Relaxed surfaces of HfSnO4 (P2/c)

Miller indices refer to the conventional cell with roughly a = 4.8 Å, b = 5.8 Å, c = 5.2 Å, beta = 90.5°. A slab's termination, or an adsorbate's site, needn't be the most stable one. Unless it was free, the lattice is the bulk crystal's, which may come from another functional.

A (010) slab with H added as an adsorbate (1 H, 8 Hf, 32 O and 8 Sn atoms, net moment 1 μB), relaxed in r2SCAN with the first 30 atoms held:
49
Lattice="-4.7269 5.2339 0 -4.9303 -5.2339 0 0 0 25.241" pbc="T T F"
O -6.126 -2.452 6.268
O -8.41 -0.165 6.268
O -3.582 -0.165 6.268
O -6.024 2.782 6.268
Sn -7.217 1.308 6.816
Sn -2.389 1.308 6.816
Hf -4.854 -1.308 7.403
Hf -4.752 3.925 7.403
O -3.786 -2.973 7.95
O -5.922 0.356 7.95
O -1.094 0.356 7.95
O -3.684 2.261 7.95
O -5.971 -2.204 9.106
O -8.565 -0.413 9.106
O -3.737 -0.413 9.106
O -5.87 3.03 9.106
Hf -4.905 -3.925 9.553
Hf -4.803 1.308 9.553
Sn -7.268 -1.308 10.378
Sn -2.44 -1.308 10.378
O -3.569 -3.005 10.778
O -6.139 0.388 10.778
O -1.31 0.388 10.778
O -3.467 2.229 10.778
O -6.19 -2.229 11.963
O -8.347 -0.388 11.963
O -3.518 -0.388 11.963
O -6.088 3.005 11.963
Sn -7.217 1.308 12.363
Sn -2.389 1.308 12.363
Hf -4.846 -1.279 13.199
Hf -4.776 3.909 13.212
O -3.777 -3.012 13.608
O -1.093 0.396 13.596
O -3.702 2.178 13.647
O -5.927 0.436 13.661
O -5.985 -2.234 14.749
O -8.608 -0.409 14.849
O -3.729 -0.409 14.855
O -5.86 3.017 14.905
Hf -4.862 -3.891 15.228
Hf -4.791 1.3 15.34
Sn -7.234 -1.294 15.937
Sn -2.513 -1.404 16.167
O -3.713 -2.996 16.497
O -6.051 0.17 16.495
O -1.359 0.533 16.519
O -3.397 2.376 16.505
H -2.083 1.155 16.764

A (010) slab (8 Hf, 32 O and 8 Sn atoms), relaxed in HSE06+D4 with the first 30 atoms held:
48
Lattice="-4.7269 5.2339 0 -4.9303 -5.2339 0 0 0 25.241" pbc="T T F"
O -6.126 -2.452 6.268
O -8.41 -0.165 6.268
O -3.582 -0.165 6.268
O -6.024 2.782 6.268
Sn -7.217 1.308 6.816
Sn -2.389 1.308 6.816
Hf -4.854 -1.308 7.403
Hf -4.752 3.925 7.403
O -3.786 -2.973 7.95
O -5.922 0.356 7.95
O -1.094 0.356 7.95
O -3.684 2.261 7.95
O -5.971 -2.204 9.106
O -8.565 -0.413 9.106
O -3.737 -0.413 9.106
O -5.87 3.03 9.106
Hf -4.905 -3.925 9.553
Hf -4.803 1.308 9.553
Sn -7.268 -1.308 10.378
Sn -2.44 -1.308 10.378
O -3.569 -3.005 10.778
O -6.139 0.388 10.778
O -1.31 0.388 10.778
O -3.467 2.229 10.778
O -6.19 -2.229 11.963
O -8.347 -0.388 11.963
O -3.518 -0.388 11.963
O -6.088 3.005 11.963
Sn -7.217 1.308 12.363
Sn -2.389 1.308 12.363
Hf -4.854 -1.308 13.176
Hf -4.752 3.925 13.176
O -3.79 -3.031 13.618
O -5.918 0.415 13.618
O -1.089 0.415 13.618
O -3.689 2.202 13.618
O -5.97 -2.263 14.77
O -8.567 -0.354 14.77
O -3.738 -0.354 14.77
O -5.868 2.971 14.77
Hf -4.905 -3.925 15.313
Hf -4.803 1.308 15.313
Sn -7.268 -1.308 15.883
Sn -2.44 -1.308 15.883
O -3.627 -2.772 16.436
O -6.081 0.155 16.436
O -1.253 0.155 16.436
O -3.525 2.462 16.436

A (010) slab with H added as an adsorbate (1 H, 8 Hf, 32 O and 8 Sn atoms, net moment 1 μB), relaxed in HSE06+D4 with the first 30 atoms held:
49
Lattice="-4.7269 5.2339 0 -4.9303 -5.2339 0 0 0 25.241" pbc="T T F"
O -6.126 -2.452 6.268
O -8.41 -0.165 6.268
O -3.582 -0.165 6.268
O -6.024 2.782 6.268
Sn -7.217 1.308 6.816
Sn -2.389 1.308 6.816
Hf -4.854 -1.308 7.403
Hf -4.752 3.925 7.403
O -3.786 -2.973 7.95
O -5.922 0.356 7.95
O -1.094 0.356 7.95
O -3.684 2.261 7.95
O -5.971 -2.204 9.106
O -8.565 -0.413 9.106
O -3.737 -0.413 9.106
O -5.87 3.03 9.106
Hf -4.905 -3.925 9.553
Hf -4.803 1.308 9.553
Sn -7.268 -1.308 10.378
Sn -2.44 -1.308 10.378
O -3.569 -3.005 10.778
O -6.139 0.388 10.778
O -1.31 0.388 10.778
O -3.467 2.229 10.778
O -6.19 -2.229 11.963
O -8.347 -0.388 11.963
O -3.518 -0.388 11.963
O -6.088 3.005 11.963
Sn -7.217 1.308 12.363
Sn -2.389 1.308 12.363
Hf -4.846 -1.279 13.185
Hf -4.776 3.909 13.199
O -3.779 -3.013 13.592
O -5.925 0.436 13.643
O -1.091 0.397 13.581
O -3.705 2.178 13.629
O -5.982 -2.236 14.726
O -8.61 -0.407 14.826
O -3.735 -0.408 14.832
O -5.856 3.015 14.882
Hf -4.864 -3.89 15.204
Hf -4.793 1.299 15.316
Sn -7.235 -1.296 15.893
Sn -2.516 -1.406 16.123
O -3.712 -2.985 16.461
O -6.059 0.157 16.457
O -1.369 0.533 16.486
O -3.391 2.385 16.468
H -2.087 1.159 16.726
